Relaxed structures: Cmcm InVO4(010) on P-3m1 AgScSe2(10-10)

2 cells of InVO4(010) on 3 of AgScSe2(10-10), with [001] along [0001]; the film is strained by +1.3% and −0.4% in the plane and −0.7% along its normal. The learned potential PET-MAD placed the film on the substrate, for up to three pairs of terminations. DFT then relaxed up to 6 Å on each side of the interface, with the rest of the substrate held and the rest of the film rigid, and the same atoms of each slab alone.

The interface (21 Ag, 20 In, 80 O, 21 Sc, 42 Se and 20 V atoms), relaxed in r2SCAN+rVV10:
204
Lattice="0 6.591 0 -11.6552 0 0 0 0 57.6" pbc="T T F"
Se -9.712 1.601 6.646
Se -5.827 1.601 6.646
Se -1.942 1.601 6.646
Sc -7.771 2.927 7.829
Sc -3.886 2.927 7.829
Sc -0.001 2.927 7.829
Ag -7.774 6.527 7.886
Ag -3.889 6.527 7.886
Ag -0.004 6.527 7.886
Se -9.715 4.685 8.741
Se -5.83 4.685 8.741
Se -1.944 4.685 8.741
Se -7.77 1.694 10.125
Se -3.885 1.694 10.125
Se 0 1.694 10.125
Sc -9.713 3.292 11.125
Sc -5.828 3.292 11.125
Sc -1.943 3.292 11.125
Ag -9.715 6.482 11.065
Ag -5.83 6.482 11.065
Ag -1.945 6.482 11.065
Se -7.77 4.833 12.238
Se -3.885 4.833 12.238
Se 0 4.833 12.238
Se -9.713 1.758 13.359
Se -5.828 1.758 13.359
Se -1.942 1.758 13.359
Ag -7.77 0 14.481
Ag -3.885 0 14.481
Ag 0 0 14.481
Sc -7.77 3.295 14.481
Sc -3.885 3.295 14.481
Sc 0 3.295 14.481
Se -9.713 4.833 15.602
Se -5.828 4.833 15.602
Se -1.942 4.833 15.602
Se -7.77 1.758 16.724
Se -3.885 1.758 16.724
Se 0 1.758 16.724
Ag -9.713 0 17.845
Ag -5.828 0 17.845
Ag -1.942 0 17.845
Sc -9.713 3.295 17.845
Sc -5.828 3.295 17.845
Sc -1.942 3.295 17.845
Se -7.77 4.833 18.967
Se -3.885 4.833 18.967
Se 0 4.833 18.967
Se -9.713 1.758 20.088
Se -5.828 1.758 20.088
Se -1.942 1.758 20.088
Ag -7.77 0 21.21
Ag -3.885 0 21.21
Ag 0 0 21.21
Sc -7.77 3.295 21.21
Sc -3.885 3.295 21.21
Sc 0 3.295 21.21
Se -9.713 4.833 22.331
Se -5.828 4.833 22.331
Se -1.942 4.833 22.331
Se -7.77 1.758 23.453
Se -3.885 1.758 23.453
Se 0 1.758 23.453
Ag -1.867 0.017 24.479
Sc -5.859 3.322 24.479
Ag -5.927 0.012 24.584
Sc -1.971 3.257 24.613
Ag -9.682 6.563 24.565
Sc -9.668 3.25 24.704
Se -3.84 4.949 25.462
Se -7.806 4.821 25.604
Se -0.015 4.658 26.066
Ag -11.649 0.565 26.568
Se -5.793 1.871 26.661
Se -2.085 1.979 27.038
Se -9.541 1.916 27.074
Ag -3.813 0.151 27.649
Sc -4.075 3.57 27.634
Ag -7.899 0.03 27.711
Sc -7.507 3.336 28.074
Se -5.815 5.218 28.538
Sc -0.148 4.713 28.854
O -0.228 0.069 29.585
O -6.723 2.254 29.587
Se -9.244 4.813 29.644
Se -2.713 4.778 29.624
O -0.206 2.866 29.677
V -0.296 1.448 30.561
O -6.423 6.486 30.853
V -6.327 1.474 31.047
O -1.823 1.505 31.472
O -10.507 1.49 31.573
O -4.584 1.678 31.587
In -3.186 3.269 31.913
In -3.321 6.515 31.908
O -7.804 1.71 32.023
In -9.229 3.282 31.989
In -9.044 6.49 32.002
O -4.671 4.853 32.188
O -10.603 4.944 32.257
O -7.753 4.821 32.379
O -1.867 4.948 32.356
V -6.171 4.901 33.166
V -0.382 4.948 33.27
O -3.288 0.285 34.047
O -3.245 2.932 34.046
O -9.147 0.252 34.117
O -9.205 2.958 34.119
O -6.129 3.546 34.118
O -0.369 3.537 34.146
O -6.16 6.275 34.1
O -0.365 6.355 34.147
V -9.129 1.608 35.078
V -3.284 1.609 35.051
O -10.615 1.612 36.043
O -7.617 1.614 36.042
O -4.788 1.612 36.043
O -1.79 1.614 36.042
In -6.202 3.261 36.22
In -0.374 3.261 36.22
In -6.203 6.556 36.219
In -0.375 6.556 36.219
O -10.614 4.908 36.393
O -7.617 4.909 36.4
O -4.787 4.908 36.393
O -1.789 4.909 36.4
V -9.117 4.909 37.351
V -3.29 4.909 37.351
O -6.202 0.245 38.333
O -0.375 0.245 38.333
O -6.203 2.981 38.333
O -0.376 2.981 38.333
O -9.119 3.541 38.302
O -3.291 3.541 38.302
O -9.119 6.277 38.301
O -3.291 6.277 38.301
V -6.203 1.613 39.284
V -0.375 1.613 39.284
O -10.531 1.614 40.237
O -7.702 1.612 40.238
O -4.704 1.614 40.237
O -1.874 1.612 40.238
In -9.116 3.261 40.415
In -3.288 3.261 40.415
In -9.117 6.556 40.415
In -3.289 6.556 40.415
O -10.53 4.909 40.596
O -7.7 4.908 40.588
O -4.703 4.909 40.596
O -1.873 4.908 40.588
V -6.204 4.909 41.546
V -0.376 4.909 41.546
O -9.116 0.245 42.528
O -3.289 0.245 42.528
O -9.117 2.981 42.529
O -3.289 2.981 42.529
O -6.205 3.541 42.497
O -0.377 3.541 42.497
O -6.205 6.277 42.497
O -0.377 6.277 42.497
V -9.117 1.613 43.479
V -3.289 1.613 43.479
O -10.615 1.612 44.434
O -7.617 1.614 44.433
O -4.788 1.612 44.434
O -1.79 1.614 44.433
In -6.202 3.261 44.611
In -0.374 3.261 44.611
In -6.203 6.556 44.61
In -0.375 6.556 44.61
O -10.614 4.908 44.784
O -7.617 4.909 44.791
O -4.787 4.908 44.784
O -1.789 4.909 44.791
V -9.117 4.91 45.711
V -3.29 4.91 45.711
O -9.119 3.523 46.617
O -3.291 3.523 46.617
O -9.12 6.296 46.618
O -3.292 6.296 46.618
O -6.205 0.283 46.769
O -0.377 0.283 46.769
O -6.206 2.947 46.77
O -0.378 2.947 46.77
V -6.207 1.614 47.755
V -0.38 1.614 47.755
O -10.483 1.613 48.687
O -7.76 1.612 48.685
O -4.656 1.613 48.687
O -1.932 1.612 48.685
In -9.121 3.299 48.723
In -3.293 3.299 48.723
In -9.123 6.52 48.724
In -3.296 6.52 48.724
O -10.45 4.909 49.021
O -7.792 4.911 49.019
O -4.623 4.909 49.021
O -1.965 4.911 49.019
V -6.208 4.902 50.019
V -0.381 4.902 50.019
O -6.211 3.554 50.9
O -0.383 3.554 50.9
O -6.209 6.225 50.935
O -0.381 6.225 50.935

The strained slab of Cmcm InVO4(010) alone (20 In, 80 O and 20 V atoms), relaxed in r2SCAN+rVV10:
120
Lattice="0 6.591 0 -11.6552 0 0 0 0 34.56" pbc="T T F"
O -6.176 0.832 6.64
O -0.108 2.845 6.89
O -10.973 0.285 7.455
O -6.16 3.364 7.451
V -6.241 1.81 7.898
V -0.143 1.69 7.98
O -1.915 1.583 8.614
O -7.952 1.667 8.691
In -9.383 0.145 8.921
O -4.626 1.586 8.863
In -3.255 0.006 9.116
In -3.308 3.217 9.069
O -1.906 4.886 9.084
O -4.624 4.958 9.161
O -7.771 5.107 9.155
O -10.645 2.087 9.26
In -9.013 3.392 9.267
O -10.505 4.935 9.307
V -6.213 4.978 10.047
V -0.412 4.921 10.124
O -6.252 3.633 11.029
O -9.133 0.391 11.062
O -0.463 3.609 11.126
O -6.165 6.284 11.067
O -0.451 6.285 11.073
O -3.262 0.234 11.212
O -3.277 2.986 11.168
O -9.057 3.146 11.357
V -3.288 1.623 12.115
V -9.12 1.669 12.108
O -10.62 1.624 13.042
O -7.622 1.626 13.041
O -4.792 1.624 13.042
O -1.794 1.626 13.041
In -6.206 3.273 13.219
In -0.379 3.273 13.219
In -6.207 6.568 13.218
In -0.38 6.568 13.218
O -10.619 4.92 13.392
O -7.621 4.92 13.399
O -4.791 4.92 13.392
O -1.793 4.92 13.399
V -9.122 4.92 14.35
V -3.294 4.92 14.35
O -6.207 0.257 15.332
O -0.379 0.257 15.332
O -6.207 2.993 15.332
O -0.38 2.993 15.332
O -9.123 3.552 15.3
O -3.295 3.552 15.3
O -9.123 6.288 15.3
O -3.296 6.288 15.3
V -6.207 1.625 16.283
V -0.38 1.625 16.283
O -10.536 1.626 17.236
O -7.706 1.624 17.237
O -4.708 1.626 17.236
O -1.878 1.624 17.237
In -9.12 3.273 17.414
In -3.293 3.273 17.414
In -9.121 6.568 17.414
In -3.293 6.568 17.414
O -10.535 4.92 17.595
O -7.705 4.92 17.587
O -4.707 4.92 17.595
O -1.877 4.92 17.587
V -6.208 4.92 18.545
V -0.38 4.92 18.545
O -9.121 0.257 19.527
O -3.293 0.257 19.527
O -9.121 2.993 19.528
O -3.294 2.993 19.528
O -6.209 3.552 19.496
O -0.382 3.552 19.496
O -6.209 6.288 19.496
O -0.382 6.288 19.496
V -9.121 1.625 20.478
V -3.293 1.625 20.478
O -10.62 1.624 21.433
O -7.622 1.626 21.432
O -4.792 1.624 21.433
O -1.794 1.626 21.432
In -6.206 3.273 21.61
In -0.379 3.273 21.61
In -6.207 6.568 21.609
In -0.38 6.568 21.609
O -10.619 4.92 21.783
O -7.621 4.92 21.79
O -4.791 4.92 21.783
O -1.793 4.92 21.79
V -9.121 4.921 22.71
V -3.294 4.921 22.71
O -9.123 3.534 23.616
O -3.296 3.534 23.616
O -9.124 6.308 23.617
O -3.296 6.308 23.617
O -6.209 0.294 23.768
O -0.382 0.294 23.768
O -6.21 2.958 23.769
O -0.382 2.958 23.769
V -6.212 1.625 24.754
V -0.384 1.625 24.754
O -10.488 1.625 25.686
O -7.764 1.623 25.684
O -4.66 1.625 25.686
O -1.936 1.623 25.684
In -9.125 3.311 25.722
In -3.298 3.311 25.722
In -9.128 6.531 25.723
In -3.3 6.531 25.723
O -10.455 4.921 26.02
O -7.797 4.922 26.018
O -4.627 4.921 26.02
O -1.969 4.922 26.018
V -6.213 4.913 27.018
V -0.385 4.913 27.018
O -6.215 3.565 27.898
O -0.388 3.565 27.898
O -6.213 6.236 27.934
O -0.386 6.236 27.934
